Relaxed structures from a DFT study of a free-standing (110) film of 6 cation layers cut from tetragonal (P42/nmc) HfO2; indexed on a 3.6 × 3.6 × 5.2 Å cell, with 1 H2O taken up on each face per 26 Å² cell

They can include metastable forms, forms that only their symmetry keeps from distorting, and reference structures, such as a clean host or a free molecule. Many lattices were held, and may come from another functional. Learned potentials proposed many of the starting structures, and made any amorphous part.

A film (4 H, 12 Hf and 26 O atoms), relaxed in r2SCAN+rVV10:
42
Lattice="5.0421 0 0 0 5.1571 0 0 0 30.3" pbc="T T F"
H 2.096 1.994 6.998
H 4.666 0.345 7.524
O 1.506 1.543 7.602
O 0.923 4.115 7.769
O 3.986 0.946 7.891
Hf 0.08 2.649 8.753
Hf 2.252 0.039 8.892
O 3.398 3.464 9.493
O 1.002 1.364 10.076
O 1.041 3.916 10.301
O 3.419 0.902 10.447
Hf 2.447 2.535 11.333
Hf 4.992 0.072 11.472
O 3.62 4.019 12.389
O 1.288 1.105 12.641
O 3.784 1.496 12.768
O 1.183 3.664 12.764
Hf 2.542 5.084 13.87
Hf 0.037 2.51 13.973
O 3.747 3.59 15.064
O 3.781 0.954 15.197
O 1.275 4.118 15.225
O 1.252 1.493 15.265
Hf 2.553 2.592 16.412
Hf 0.045 0.021 16.5
O 3.785 1.508 17.616
O 1.278 3.576 17.685
O 3.824 4.035 17.693
O 1.174 1.052 17.924
Hf 2.562 5.082 18.888
Hf 4.996 2.547 19.062
O 3.685 1.132 20.017
O 1.154 4.181 20.111
O 3.705 3.74 20.291
O 1.026 1.616 20.736
Hf 4.797 0.076 21.461
Hf 2.239 3.014 21.607
O 3.819 1.864 22.552
O 0.752 3.871 22.607
O 3.208 4.579 22.636
H 4.46 2.549 22.847
H 2.802 5.134 23.302

A film (4 H, 12 Hf and 26 O atoms), relaxed in r2SCAN+rVV10:
42
Lattice="5.0421 0 0 0 5.1571 0 0 0 30.4" pbc="T T F"
H 2.969 3.163 7.01
H 0.399 4.805 7.535
O 3.56 3.614 7.612
O 4.134 1.042 7.77
O 1.078 4.208 7.911
Hf 4.981 2.499 8.761
Hf 2.818 5.113 8.907
O 1.665 1.7 9.527
O 4.064 3.777 10.088
O 4.027 1.225 10.298
O 1.658 4.276 10.47
Hf 2.615 2.617 11.346
Hf 0.075 5.089 11.485
O 1.42 1.128 12.465
O 3.782 4.052 12.637
O 3.871 1.496 12.748
O 1.289 3.631 12.773
Hf 2.54 0.037 13.888
Hf 5.034 2.616 13.979
O 3.781 1.058 15.198
O 1.26 1.557 15.2
O 3.781 3.679 15.199
O 1.259 4.211 15.198
Hf 2.528 2.616 16.42
Hf 5.024 0.039 16.509
O 3.693 1.497 17.648
O 1.232 3.634 17.623
O 3.782 4.053 17.762
O 1.101 1.131 17.933
Hf 2.447 5.091 18.912
Hf 4.948 2.619 19.051
O 0.864 4.277 19.928
O 3.537 1.228 20.099
O 3.5 3.78 20.311
O 0.858 1.701 20.871
Hf 4.747 5.115 21.491
Hf 2.583 2.501 21.636
O 1.445 4.21 22.487
O 3.429 1.042 22.626
O 4.005 3.614 22.785
H 2.124 4.807 22.861
H 4.595 3.165 23.39

A film (4 H, 12 Hf and 26 O atoms), relaxed in r2SCAN+rVV10:
42
Lattice="5.0421 0 0 0 5.1571 0 0 0 30.8" pbc="T T F"
H 0.511 3.41 7.023
O 1.188 2.926 7.501
H 2.37 1.068 7.677
O 3.737 2.369 7.792
O 1.737 0.43 8.073
Hf 2.707 3.772 8.695
Hf 0.172 1.646 8.952
O 4.211 5.038 9.241
O 1.324 3.159 10.071
O 3.804 2.721 10.336
O 0.979 0.791 10.802
Hf 4.875 4.322 11.219
Hf 2.318 2.045 11.688
O 3.465 0.369 12.004
O 1.228 3.642 12.651
O 3.796 3.166 12.921
O 1.565 1.251 13.488
Hf 2.729 4.746 13.862
Hf 0.202 2.514 14.307
O 4.095 0.846 14.665
O 1.285 4.099 15.269
O 3.759 3.629 15.531
O 0.949 1.726 16.136
Hf 4.842 0.058 16.493
Hf 2.315 2.983 16.939
O 3.478 1.32 17.312
O 1.248 4.563 17.879
O 3.816 4.087 18.149
O 1.579 2.203 18.796
Hf 2.726 0.527 19.113
Hf 0.169 3.407 19.582
O 4.065 1.781 19.998
O 1.239 5.009 20.465
O 3.719 4.57 20.729
O 0.831 2.692 21.56
Hf 4.87 0.926 21.848
Hf 2.335 3.958 22.105
O 3.305 2.142 22.727
O 1.306 0.204 23.009
H 2.671 1.503 23.122
O 3.855 4.802 23.299
H 4.532 4.318 23.777
